Relaxed structures from a DFT study of these cases:
- an O vacancy near the interface of amorphous Al2O3 on bixbyite In2O3(001)
- an O vacancy with added F near the interface of amorphous Al2O3 on bixbyite In2O3(001)

They can include metastable forms and reference structures, such as a clean host or a free molecule. Learned potentials proposed many of the starting structures, and made any amorphous part.

A periodic cell (Al44FIn48O138, charge -1), relaxed in r2SCAN:
231
Lattice="10.1571 0 0 0 10.1571 0 0 0 26.5713" pbc="T T T"
O 6.486 3.986 0.102
O 2.002 4.668 0.437
O 3.819 9.406 0.404
In 7.878 2.633 1.047
In 2.591 7.73 0.986
In 0.028 4.908 1.083
In 0.157 9.819 1.05
In 2.631 2.767 1.212
In 5.274 5.375 1.213
In 7.55 7.699 1.163
In 5.204 0.545 1.302
O 9.255 1.202 2.092
O 4.158 3.997 2.239
O 1.093 6.423 2.185
O 6.247 9.054 2.153
O 3.945 6.751 2.332
O 1.651 9.16 2.437
O 8.686 4.079 2.468
O 6.72 6.279 2.518
O 9.011 8.638 2.486
O 3.599 1.325 2.571
O 6.465 1.714 2.642
O 1.323 3.584 2.696
In 7.768 0.096 3.322
In 2.594 5.217 3.291
In 9.922 2.634 3.674
In 5.463 7.718 3.662
In 0.423 7.761 3.668
In 4.88 2.663 3.759
In 2.616 0.136 3.999
In 7.753 5.193 4.042
O 1.307 1.686 4.843
O 6.409 3.659 4.834
O 9.061 6.782 4.803
O 3.967 8.708 4.754
O 8.702 1.242 4.874
O 3.619 4.13 4.905
O 1.701 6.338 4.888
O 6.75 9.166 4.862
O 6.287 6.421 5.233
O 1.217 9.092 5.233
O 4.066 1.321 5.287
O 9.177 4.013 5.252
In 0.126 0.487 6.228
In 2.658 2.699 6.216
In 7.753 2.682 6.226
In 5.192 4.883 6.23
In 0.134 5.569 6.212
In 2.65 7.76 6.212
In 7.725 7.763 6.204
In 5.206 9.956 6.2
O 6.317 1.353 7.182
O 1.249 4.042 7.202
O 4.087 6.433 7.192
O 9.158 9.109 7.173
O 8.721 6.358 7.546
O 3.627 9.194 7.538
O 1.704 1.274 7.582
O 9.101 1.723 7.645
O 6.787 4.124 7.553
O 6.397 8.746 7.624
O 4.008 3.655 7.67
O 1.323 6.805 7.651
In 7.739 0.16 8.4
In 2.676 5.242 8.426
In 4.859 7.79 8.744
In 0.497 2.697 8.759
In 5.571 2.711 8.771
In 9.949 7.792 8.751
In 2.689 0.173 9.097
In 7.768 5.253 9.082
O 9.124 3.678 9.849
O 6.426 6.841 9.831
O 6.799 1.293 9.938
O 4.026 1.738 9.918
O 1.339 8.768 9.873
O 8.734 9.228 9.93
O 1.721 4.128 9.97
O 3.64 6.387 9.953
O 6.379 4.076 10.297
O 9.199 6.446 10.316
O 4.11 9.167 10.307
O 1.272 1.374 10.354
In 5.213 0.55 11.326
In 2.703 2.695 11.336
In 7.804 2.728 11.266
In 0.156 4.897 11.28
In 5.27 5.628 11.274
In 2.704 7.839 11.285
In 7.751 7.812 11.274
In 0.145 10.005 11.301
O 4.16 4.051 12.139
O 6.315 9.158 12.227
O 9.203 1.393 12.345
O 1.257 6.452 12.293
O 6.45 1.839 12.629
O 8.776 4.143 12.619
O 6.832 6.388 12.594
O 9.136 8.778 12.637
O 1.383 3.676 12.729
O 4.065 6.906 12.664
O 1.728 9.214 12.652
O 3.67 1.333 12.832
In 2.755 5.299 13.344
In 7.713 0.158 13.421
In 0.464 7.752 13.799
In 4.969 2.772 13.862
In 10.022 2.761 13.897
In 5.555 7.774 13.927
In 7.913 5.356 14.137
In 2.626 0.092 14.274
O 3.9 4.335 14.76
O 8.968 7.024 14.868
O 7.032 8.996 14.879
O 1.12 1.463 15.037
O 4.229 9.071 15.002
O 6.774 3.627 15.071
O 8.751 1.167 15.15
O 5.893 1.293 15.207
O 6.158 6.199 15.246
O 2.138 6.375 15.153
O 9.381 4.218 15.306
O 1.164 8.964 15.42
Al 7.351 2.068 15.765
Al 8.064 8.125 15.949
Al 0.048 0.234 16.072
Al 4.864 0.18 16.078
O 3.407 1.198 16.167
Al 3.144 4.976 16.247
O 1.665 3.95 16.276
Al 6.088 4.795 16.253
Al 1.999 2.168 16.648
Al 0.148 4.867 16.644
Al 1.758 7.402 16.601
O 9.208 9.123 16.914
O 4.682 4.129 17.072
O 0.208 6.591 17.162
O 7.524 4.955 17.375
O 7.129 7.652 17.355
O 0.717 1.15 17.489
O 7.553 2.113 17.514
O 2.945 6.234 17.53
O 5.684 9.967 17.571
O 1.569 8.594 17.974
O 9.889 4.028 18.241
O 2.539 2.887 18.295
Al 9.979 8.185 18.344
Al 8.137 3.569 18.373
Al 7.677 6.386 18.412
Al 4.278 3.292 18.61
Al 5.962 8.39 18.59
Al 6.698 0.898 18.657
O 4.232 8.07 18.962
Al 0.842 0.784 19.23
O 5.418 2.037 19.229
Al 1.205 3.648 19.26
Al 3.437 6.342 19.301
Al 2.681 8.798 19.33
O 9.02 6.999 19.438
O 4.496 4.836 19.503
O 6.372 6.756 19.485
O 6.979 9.499 19.557
O 9.865 9.589 19.593
O 2.559 0.355 19.714
O 7.176 4.049 19.743
O 7.913 1.509 20.072
O 0.423 2.28 20.133
O 2.007 4.97 20.12
O 2.133 7.397 20.231
F 3.557 2.848 20.438
Al 6.074 5.391 20.565
Al 8.367 9.871 20.662
Al 6.514 2.598 20.812
Al 3.82 1.015 20.958
O 4.278 6.337 21.246
Al 8.616 6.814 21.241
Al 3.793 4.482 21.28
Al 9.267 2.302 21.496
Al 1.671 6.186 21.534
O 5.498 1.265 21.683
O 5.491 4.001 21.691
O 7.345 5.753 21.798
O 7.967 8.409 21.795
O 3.644 9.489 21.871
O 9.325 0.57 22.019
O 10.085 6.09 21.97
O 7.74 2.93 22.102
O 2.797 1.702 22.209
Al 3.928 7.769 22.281
O 0.134 3.399 22.529
O 2.556 4.533 22.534
O 2.345 7.25 22.845
Al 1.789 2.919 23.013
Al 6.928 4.207 23.083
Al 2.825 0.264 23.262
Al 6.947 8.228 23.313
Al 9.948 4.967 23.428
Al 5.708 1.16 23.45
O 5.215 7.7 23.518
Al 9.983 0.111 23.584
O 1.221 1.16 23.82
O 6.868 9.963 23.941
O 0.055 8.584 24.001
O 6.109 2.72 24.137
O 8.419 4.64 24.181
O 6.089 5.345 24.17
O 4.192 0.833 24.269
O 7.935 7.312 24.431
Al 1.717 7.726 24.487
O 0.777 5.968 24.613
O 2.542 9.296 24.587
O 1.597 3.409 24.731
O 9.218 1.025 24.933
Al 4.822 6.351 24.888
Al 2.309 5.002 25.322
Al 7.456 5.737 25.274
Al 7.75 0.227 25.445
Al 0.483 2.132 25.434
O 4.103 4.601 25.423
O 3.091 6.793 25.426
Al 9.433 7.687 25.411
Al 5.233 3.224 25.582
Al 3.215 0.379 25.774
O 5.998 6.706 26.295
O 8.514 9.042 26.338
O 0.841 8.1 26.361
O 1.585 1.132 26.547
O 4.169 2.002 26.485
O 6.808 1.109 26.56
O 9.665 3.137 26.559
O 8.756 6.277 26.565

A periodic cell (Al44FIn48O138, net moment 1 μB), relaxed in r2SCAN:
231
Lattice="10.1571 0 0 0 10.1571 0 0 0 26.5713" pbc="T T T"
O 1.597 1.031 0.007
O 9.667 3.188 0.005
O 6.687 4.097 0.091
O 2.12 4.557 0.187
O 3.885 9.345 0.332
In 0.168 4.952 0.978
In 2.614 7.719 0.956
In 5.26 5.401 1.116
In 0.198 9.775 1.067
In 7.946 2.702 1.173
In 2.74 2.761 1.173
In 7.59 7.71 1.159
In 5.253 0.494 1.292
O 9.313 1.212 2.089
O 1.189 6.399 2.124
O 6.313 9.069 2.143
O 4.244 3.976 2.198
O 3.977 6.745 2.295
O 1.707 9.123 2.423
O 3.656 1.298 2.549
O 8.813 4.151 2.478
O 6.731 6.276 2.48
O 9.067 8.625 2.471
O 6.515 1.708 2.601
O 1.401 3.603 2.601
In 7.835 0.1 3.339
In 2.67 5.205 3.295
In 10.011 2.678 3.675
In 0.481 7.729 3.658
In 5.504 7.706 3.652
In 4.929 2.652 3.756
In 2.659 0.13 3.995
In 7.79 5.21 4.026
O 4.005 8.695 4.74
O 1.361 1.7 4.825
O 6.455 3.659 4.812
O 9.101 6.792 4.795
O 6.788 9.164 4.845
O 8.761 1.264 4.858
O 3.666 4.119 4.887
O 1.736 6.332 4.862
O 9.218 4.022 5.248
O 6.325 6.418 5.22
O 1.251 9.096 5.212
O 4.103 1.315 5.272
In 0.161 0.49 6.226
In 2.698 2.694 6.228
In 7.789 2.69 6.226
In 5.23 4.885 6.234
In 0.159 5.573 6.224
In 2.678 7.76 6.213
In 7.757 7.765 6.208
In 5.237 9.95 6.203
O 6.347 1.355 7.167
O 1.28 4.042 7.203
O 4.109 6.43 7.19
O 9.187 9.113 7.173
O 8.739 6.357 7.549
O 3.645 9.199 7.535
O 1.725 1.276 7.579
O 9.127 1.726 7.638
O 6.811 4.124 7.552
O 1.342 6.811 7.642
O 6.416 8.742 7.617
O 4.036 3.658 7.663
In 7.76 0.162 8.402
In 2.694 5.241 8.439
In 0.506 2.703 8.768
In 5.586 2.706 8.776
In 4.868 7.795 8.753
In 9.959 7.787 8.767
In 2.687 0.17 9.108
In 7.772 5.257 9.096
O 6.429 6.846 9.839
O 6.806 1.291 9.928
O 4.019 1.747 9.925
O 9.127 3.675 9.869
O 1.337 8.767 9.889
O 8.735 9.222 9.941
O 1.718 4.132 9.985
O 3.642 6.393 9.962
O 6.374 4.08 10.303
O 9.2 6.443 10.328
O 4.1 9.164 10.314
O 1.253 1.368 10.359
In 5.204 0.549 11.324
In 7.808 2.727 11.279
In 0.146 4.893 11.313
In 5.266 5.634 11.287
In 2.688 7.839 11.304
In 7.744 7.81 11.296
In 0.124 10.003 11.327
In 2.677 2.692 11.351
O 4.134 4.069 12.163
O 6.298 9.162 12.24
O 1.242 6.452 12.322
O 9.189 1.388 12.397
O 6.426 1.847 12.593
O 6.818 6.384 12.609
O 8.769 4.139 12.661
O 4.04 6.909 12.687
O 9.111 8.771 12.668
O 1.689 9.202 12.678
O 3.62 1.341 12.84
O 1.369 3.671 12.773
In 2.736 5.307 13.379
In 7.679 0.165 13.457
In 4.941 2.799 13.809
In 0.425 7.735 13.836
In 5.521 7.795 13.938
In 9.996 2.758 13.958
In 7.878 5.34 14.175
In 2.538 0.113 14.286
O 3.894 4.352 14.824
O 8.945 6.982 14.924
O 7.013 8.97 14.889
O 4.178 9.142 14.981
O 5.839 1.319 15.104
O 1.056 1.433 15.108
O 6.707 3.628 15.059
O 8.677 1.145 15.238
O 6.096 6.199 15.246
O 2.041 6.329 15.209
O 9.319 4.171 15.401
O 1.117 8.932 15.483
Al 7.268 2.072 15.792
Al 4.783 0.284 16.016
Al 8.015 8.082 15.979
Al 10.125 0.179 16.155
Al 5.953 4.766 16.212
O 3.356 1.276 16.275
Al 3.045 4.977 16.26
O 1.608 3.919 16.408
Al 1.659 7.383 16.671
Al 1.905 2.151 16.772
Al 0.06 4.814 16.771
O 9.144 9.032 16.975
O 4.596 4.158 17.181
O 0.174 6.518 17.299
O 6.943 7.661 17.335
O 5.762 0.043 17.422
O 7.367 4.96 17.383
O 2.983 6.244 17.528
O 0.636 1.121 17.554
O 7.33 2.222 17.55
O 1.453 8.522 18.081
Al 5.884 8.671 18.318
Al 7.994 3.619 18.434
O 9.765 4.008 18.377
Al 7.269 6.358 18.43
O 2.392 2.888 18.53
Al 9.858 8.096 18.52
O 4.205 8.324 18.467
Al 6.535 1.019 18.711
Al 4.108 3.315 18.656
Al 3.951 6.451 19.031
Al 2.72 8.806 19.239
Al 0.723 0.75 19.298
O 4.991 1.91 19.391
O 5.784 6.547 19.35
O 8.565 6.956 19.434
Al 1.069 3.663 19.498
O 9.609 9.677 19.549
O 6.741 9.539 19.565
O 6.911 4.029 19.747
O 2.447 0.312 19.754
O 4.168 4.681 19.757
O 7.697 1.541 20.031
O 0.289 2.227 20.236
O 2.924 7.341 20.282
F 0.528 7.642 20.284
O 1.711 4.887 20.583
Al 8.177 9.928 20.64
Al 5.857 5.304 20.736
Al 3.923 1.072 20.794
Al 6.515 2.609 20.94
Al 1.404 6.502 21.285
Al 8.48 6.817 21.259
O 3.079 2.504 21.53
Al 3.659 4.363 21.614
O 5.567 1.208 21.719
Al 9.334 2.315 21.667
O 4.481 6.053 21.719
O 3.741 9.514 21.734
O 5.467 3.842 21.817
O 7.207 5.76 21.816
O 7.852 8.439 21.767
O 9.136 0.574 22.044
O 9.912 6.105 22.032
Al 3.87 7.657 22.001
O 7.817 3.032 22.1
O 0.229 3.359 22.678
O 2.224 7.365 22.684
O 1.495 0.888 22.972
Al 1.928 2.776 22.964
Al 6.864 4.215 23.107
O 2.807 4.405 23.173
Al 2.936 10.053 23.19
Al 6.935 8.342 23.307
Al 10.134 0.044 23.396
Al 9.898 4.959 23.405
O 5.185 7.902 23.437
Al 5.699 1.154 23.454
O 0.045 8.537 23.958
O 6.901 10.04 23.996
O 4.094 0.844 24.133
O 6.189 2.683 24.152
O 8.331 4.693 24.175
O 5.914 5.327 24.272
O 7.843 7.346 24.444
Al 1.7 7.572 24.442
O 0.846 5.802 24.549
O 2.511 9.206 24.634
O 9.485 1.014 24.807
O 1.761 2.938 24.758
Al 4.907 6.712 24.77
Al 2.473 4.767 24.97
O 3.185 6.644 25.211
Al 7.894 0.386 25.386
Al 7.415 5.719 25.351
Al 9.374 7.76 25.384
Al 0.493 2.136 25.616
O 4.298 4.36 25.646
Al 3.219 0.35 25.739
Al 5.537 2.991 25.743
O 5.998 6.817 26.277
O 0.854 8 26.31
O 8.553 9.161 26.326
O 6.871 1.337 26.439
O 4.262 1.861 26.477
O 8.774 6.327 26.537

A periodic cell (Al44FIn48O138, net moment 1 μB), relaxed in r2SCAN:
231
Lattice="10.1571 0 0 0 10.1571 0 0 0 26.5713" pbc="T T T"
O 6.49 4.031 0.117
O 1.982 4.53 0.298
O 3.884 9.464 0.372
In 2.684 7.764 0.958
In 7.889 2.7 1.111
In 0.093 4.96 1.098
In 7.624 7.757 1.148
In 0.236 9.846 1.063
In 2.714 2.783 1.25
In 5.303 0.581 1.254
In 5.367 5.432 1.272
O 9.329 1.249 2.092
O 1.206 6.445 2.146
O 6.323 9.1 2.133
O 4.212 4.038 2.242
O 4.019 6.793 2.342
O 1.729 9.175 2.418
O 8.743 4.136 2.485
O 6.81 6.344 2.531
O 9.088 8.668 2.475
O 3.675 1.337 2.558
O 6.517 1.748 2.631
O 1.377 3.639 2.69
In 7.838 0.126 3.324
In 2.667 5.25 3.322
In 9.982 2.675 3.687
In 0.489 7.77 3.657
In 5.529 7.768 3.671
In 4.927 2.679 3.772
In 2.671 0.156 3.999
In 7.8 5.228 4.068
O 1.355 1.706 4.838
O 6.451 3.685 4.832
O 9.114 6.813 4.806
O 4.011 8.726 4.762
O 8.75 1.273 4.871
O 3.663 4.142 4.914
O 1.738 6.36 4.886
O 6.799 9.196 4.855
O 6.324 6.443 5.24
O 1.258 9.114 5.217
O 4.103 1.338 5.286
O 9.216 4.034 5.264
In 0.16 0.499 6.228
In 2.69 2.709 6.231
In 7.784 2.699 6.234
In 5.226 4.905 6.246
In 0.164 5.59 6.228
In 2.679 7.78 6.223
In 7.76 7.783 6.213
In 5.234 9.967 6.211
O 6.343 1.365 7.176
O 1.272 4.052 7.213
O 4.104 6.444 7.203
O 9.19 9.121 7.178
O 3.646 9.211 7.549
O 1.722 1.285 7.588
O 9.122 1.729 7.644
O 6.804 4.129 7.56
O 8.736 6.364 7.554
O 6.415 8.753 7.625
O 4.027 3.668 7.677
O 1.343 6.821 7.654
In 7.759 0.166 8.402
In 2.687 5.246 8.44
In 0.504 2.705 8.769
In 5.573 2.705 8.772
In 4.867 7.799 8.757
In 9.953 7.788 8.764
In 2.679 0.17 9.113
In 7.771 5.253 9.095
O 6.421 6.831 9.834
O 6.794 1.284 9.928
O 4.014 1.744 9.931
O 9.121 3.676 9.859
O 1.331 8.761 9.892
O 8.726 9.217 9.939
O 1.719 4.131 9.996
O 3.637 6.383 9.969
O 6.359 4.069 10.303
O 9.203 6.442 10.333
O 4.085 9.154 10.322
O 1.25 1.367 10.365
In 5.196 0.537 11.317
In 7.792 2.716 11.262
In 0.151 4.892 11.311
In 5.248 5.612 11.281
In 2.677 7.818 11.306
In 7.735 7.795 11.283
In 0.12 9.993 11.313
In 2.676 2.689 11.355
O 4.13 4.048 12.206
O 6.285 9.137 12.219
O 9.177 1.373 12.366
O 1.245 6.431 12.359
O 6.422 1.822 12.601
O 8.758 4.125 12.615
O 6.803 6.365 12.594
O 4.027 6.878 12.683
O 9.1 8.766 12.658
O 1.678 9.188 12.668
O 3.617 1.317 12.839
O 1.385 3.666 12.788
In 7.667 0.141 13.424
In 2.751 5.288 13.435
In 4.928 2.756 13.826
In 0.411 7.735 13.829
In 9.982 2.731 13.899
In 5.511 7.757 13.914
In 7.868 5.311 14.142
In 2.55 0.072 14.276
O 4.018 4.413 14.89
O 8.927 6.971 14.883
O 6.968 8.969 14.869
O 6.691 3.576 15.031
O 4.154 9.044 14.982
O 5.803 1.248 15.128
O 1.027 1.405 15.059
O 8.659 1.123 15.199
O 9.325 4.169 15.291
O 6.16 6.207 15.257
O 2.119 6.304 15.264
O 1.123 8.904 15.474
Al 7.233 2.015 15.758
Al 7.96 8.045 15.924
Al 4.768 0.175 16.022
Al 10.11 0.15 16.083
Al 5.883 4.731 16.148
O 3.331 1.195 16.174
O 1.617 3.899 16.322
Al 3.071 4.973 16.333
Al 1.884 2.089 16.676
Al 0.05 4.772 16.669
Al 1.711 7.328 16.711
O 9.109 9.022 16.897
O 4.601 4.093 17.216
O 0.157 6.481 17.226
O 7.368 4.866 17.306
O 7.015 7.639 17.357
O 0.627 1.023 17.506
O 7.231 2.079 17.52
O 5.593 9.998 17.51
O 3.026 6.24 17.628
O 1.396 8.488 18.097
O 9.685 3.852 18.168
Al 7.922 3.5 18.344
Al 9.783 8.059 18.334
O 2.362 2.767 18.353
Al 7.394 6.267 18.351
Al 5.825 8.438 18.446
Al 4.049 3.226 18.622
Al 6.485 0.861 18.701
O 4.154 8.241 18.929
Al 0.676 0.604 19.246
O 5.863 6.411 19.163
Al 0.933 3.448 19.281
Al 3.849 6.428 19.355
O 8.719 6.888 19.409
Al 2.551 8.71 19.398
O 4.927 1.835 19.453
O 6.755 9.412 19.575
O 9.651 9.441 19.612
O 6.875 3.929 19.694
O 4.021 4.548 19.818
O 2.373 0.25 19.856
O 7.657 1.437 19.993
O 0.058 2.074 20.042
O 1.16 5.021 20.107
O 2.317 7.197 20.272
F 2.061 3.162 20.706
Al 5.936 5.346 20.675
Al 8.163 9.834 20.661
Al 4.056 0.901 20.863
Al 6.526 2.558 20.905
O 4.584 6.506 21.198
Al 8.576 6.795 21.248
Al 3.738 3.905 21.507
Al 9.264 2.251 21.564
Al 1.679 6.185 21.614
O 5.714 1.126 21.742
O 7.343 5.671 21.713
O 5.482 3.928 21.798
O 7.852 8.362 21.791
O 3.769 9.52 21.839
O 9.121 0.524 22.022
O 3.437 2.152 22.096
O 7.777 2.963 22.086
O 10.062 6.227 22.055
Al 4.048 7.772 22.265
O 0.115 3.414 22.496
O 2.504 4.695 22.479
Al 1.779 2.851 22.782
O 1.411 1.016 22.947
O 2.442 7.332 22.855
Al 6.974 4.214 23.118
Al 2.985 0.23 23.195
Al 10.135 0.072 23.402
Al 9.963 4.991 23.396
Al 6.969 8.292 23.377
Al 5.821 1.168 23.501
O 5.245 7.774 23.595
O 0.12 8.574 23.954
O 6.984 10.011 24.011
O 4.266 0.84 24.247
O 6.205 2.742 24.167
O 8.454 4.671 24.183
O 6.148 5.399 24.166
O 7.984 7.363 24.453
Al 1.798 7.772 24.508
O 1.672 3.21 24.566
O 0.888 5.881 24.554
O 2.492 9.439 24.589
O 9.512 1.064 24.803
Al 4.859 6.385 24.894
Al 2.335 4.915 25.203
O 4.112 4.599 25.262
Al 7.508 5.792 25.278
Al 7.968 0.347 25.412
Al 9.489 7.763 25.401
O 3.152 6.84 25.457
Al 0.503 2.275 25.556
Al 5.272 3.279 25.566
Al 3.271 0.453 25.764
O 6.049 6.728 26.304
O 0.919 8.103 26.315
O 8.649 9.138 26.328
O 1.627 1.199 26.524
O 6.969 1.17 26.536
O 4.242 2.034 26.464
O 9.621 3.234 26.561
O 8.823 6.337 26.558

A periodic cell (Al44FIn48O138, charge +1), relaxed in r2SCAN:
231
Lattice="10.1571 0 0 0 10.1571 0 0 0 26.5713" pbc="T T T"
O 6.611 4.128 0.022
O 8.762 6.328 0.025
O 3.829 9.453 0.296
O 2.032 4.765 0.383
In 0.158 9.899 1.048
In 7.934 2.712 1.05
In 0.086 4.975 1.104
In 5.256 0.592 1.212
In 2.701 2.83 1.158
In 5.264 5.452 1.174
In 7.566 7.768 1.175
In 2.602 7.891 1.162
O 9.291 1.279 2.079
O 6.253 9.117 2.124
O 4.198 4.041 2.196
O 1.134 6.502 2.218
O 3.965 6.809 2.339
O 3.637 1.36 2.506
O 8.732 4.146 2.457
O 6.724 6.33 2.495
O 9.031 8.705 2.478
O 1.634 9.282 2.451
O 6.49 1.775 2.571
O 1.359 3.633 2.636
In 7.777 0.162 3.317
In 2.617 5.252 3.315
In 4.908 2.697 3.731
In 9.965 2.693 3.677
In 0.413 7.815 3.708
In 5.497 7.769 3.676
In 2.653 0.211 4.01
In 7.758 5.231 4.035
O 3.974 8.744 4.742
O 1.332 1.738 4.84
O 6.428 3.686 4.816
O 9.062 6.815 4.805
O 6.768 9.204 4.848
O 8.729 1.285 4.854
O 3.641 4.153 4.885
O 1.706 6.369 4.899
O 9.192 4.048 5.24
O 6.297 6.448 5.226
O 1.241 9.138 5.226
O 4.093 1.359 5.263
In 0.138 0.516 6.228
In 2.678 2.726 6.227
In 7.766 2.709 6.223
In 5.207 4.906 6.232
In 0.141 5.591 6.227
In 2.662 7.786 6.219
In 7.731 7.785 6.215
In 5.214 9.98 6.206
O 6.331 1.369 7.172
O 1.257 4.058 7.212
O 4.092 6.448 7.197
O 9.174 9.126 7.173
O 3.638 9.213 7.543
O 1.717 1.289 7.584
O 9.109 1.74 7.636
O 6.792 4.135 7.551
O 8.724 6.37 7.553
O 6.4 8.76 7.623
O 4.018 3.672 7.667
O 1.332 6.827 7.657
In 7.753 0.168 8.396
In 2.676 5.253 8.436
In 0.502 2.702 8.765
In 5.57 2.709 8.766
In 4.863 7.794 8.751
In 9.949 7.793 8.761
In 2.678 0.167 9.107
In 7.773 5.248 9.088
O 6.424 6.829 9.834
O 6.798 1.282 9.928
O 4.022 1.733 9.927
O 9.125 3.671 9.859
O 1.335 8.754 9.907
O 8.728 9.219 9.942
O 1.723 4.126 9.994
O 3.639 6.379 9.97
O 6.371 4.062 10.301
O 9.209 6.436 10.33
O 4.088 9.148 10.321
O 1.255 1.36 10.366
In 5.212 0.522 11.307
In 2.688 2.678 11.343
In 7.802 2.708 11.258
In 0.159 4.887 11.304
In 5.261 5.608 11.272
In 2.687 7.812 11.308
In 7.748 7.786 11.276
In 0.132 9.981 11.315
O 4.149 4.033 12.182
O 6.298 9.123 12.228
O 9.195 1.36 12.376
O 1.254 6.422 12.369
O 6.445 1.799 12.606
O 8.78 4.108 12.617
O 6.822 6.358 12.599
O 4.042 6.873 12.688
O 9.12 8.748 12.666
O 1.688 9.173 12.704
O 3.634 1.302 12.846
O 1.402 3.646 12.785
In 7.692 0.119 13.417
In 2.766 5.271 13.403
In 4.954 2.739 13.806
In 0.44 7.731 13.848
In 10.013 2.705 13.895
In 5.54 7.744 13.912
In 7.91 5.31 14.129
In 2.588 0.06 14.286
O 4.009 4.364 14.845
O 8.956 6.971 14.902
O 6.993 8.967 14.887
O 6.745 3.555 15.02
O 4.178 9.029 15
O 1.071 1.379 15.098
O 8.7 1.097 15.212
O 5.818 1.238 15.151
O 9.385 4.163 15.283
O 6.18 6.184 15.259
O 2.131 6.254 15.284
O 1.183 8.865 15.558
Al 7.266 1.99 15.746
Al 8.004 8.06 15.935
Al 4.799 0.15 16.042
Al 10.148 0.146 16.113
Al 5.955 4.704 16.137
O 3.376 1.18 16.254
Al 3.106 4.936 16.285
O 1.662 3.864 16.411
Al 1.92 2.054 16.721
Al 0.092 4.765 16.666
Al 1.74 7.305 16.726
O 9.162 9.014 16.937
O 4.65 4.055 17.161
O 0.185 6.465 17.234
O 7.425 4.843 17.303
O 7.051 7.639 17.361
O 7.269 2.045 17.513
O 5.592 9.931 17.545
O 0.654 1.014 17.553
O 3.129 6.21 17.591
O 9.716 3.833 18.177
Al 7.965 3.463 18.331
Al 7.509 6.267 18.31
O 1.491 8.319 18.276
Al 9.84 8.085 18.386
O 2.413 2.711 18.453
Al 4.122 3.119 18.535
Al 5.865 8.412 18.487
Al 6.525 0.826 18.699
Al 4.088 6.245 19.14
O 5.965 6.372 19.135
O 4.176 8.108 19.073
Al 0.998 3.522 19.236
Al 0.752 0.675 19.306
O 5.006 1.779 19.364
O 8.771 6.916 19.421
Al 2.627 8.75 19.544
O 6.807 9.39 19.605
O 9.716 9.509 19.619
O 6.953 3.907 19.696
O 4.182 4.453 19.692
O 2.478 0.31 19.766
O 7.71 1.429 19.986
O 1.537 4.915 20.035
O 0.29 2.175 20.187
Al 6.03 5.266 20.62
Al 8.244 9.873 20.675
Al 4.017 0.991 20.768
O 1.993 7.516 20.788
Al 6.583 2.542 20.905
O 4.487 6.346 21.066
Al 8.586 6.814 21.249
Al 3.791 4.075 21.412
Al 1.521 5.841 21.47
Al 9.364 2.321 21.647
O 3.125 2.386 21.6
O 5.614 1.23 21.722
O 7.321 5.732 21.705
O 3.832 9.504 21.694
O 5.513 3.921 21.782
O 7.938 8.398 21.809
O 9.151 0.604 22.042
O 10.016 6.114 22.039
O 7.828 3 22.077
Al 4.209 7.767 22.066
F 1.299 9.572 22.106
O 2.414 7.356 22.248
O 2.553 4.694 22.497
O 0.199 3.49 22.567
Al 1.875 2.965 22.933
Al 2.752 0.033 23.051
Al 6.949 4.173 23.13
Al 0.07 0.048 23.353
O 1.457 1.285 23.442
O 5.29 7.736 23.438
Al 7.012 8.286 23.366
Al 5.703 1.137 23.478
Al 9.902 5.017 23.492
O 4.059 0.869 24.024
O 6.892 9.996 23.998
O 6.134 2.709 24.136
O 6.09 5.345 24.134
O 0.045 8.567 24.07
O 8.397 4.62 24.225
O 7.928 7.286 24.458
O 2.516 9.277 24.516
O 0.775 6.005 24.593
O 1.72 3.432 24.674
Al 1.627 7.771 24.665
O 9.459 1.038 24.777
Al 4.865 6.393 24.811
O 3.108 6.737 24.917
Al 2.372 5.035 25.261
Al 7.934 0.344 25.373
Al 0.535 2.237 25.418
Al 7.422 5.696 25.355
Al 9.388 7.706 25.441
O 4.176 4.66 25.541
Al 3.219 0.431 25.638
Al 5.319 3.291 25.588
O 5.975 6.777 26.251
O 8.595 9.125 26.33
O 1.639 1.184 26.434
O 4.248 2.011 26.377
O 0.93 8.073 26.384
O 6.945 1.203 26.491
O 9.717 3.213 26.522
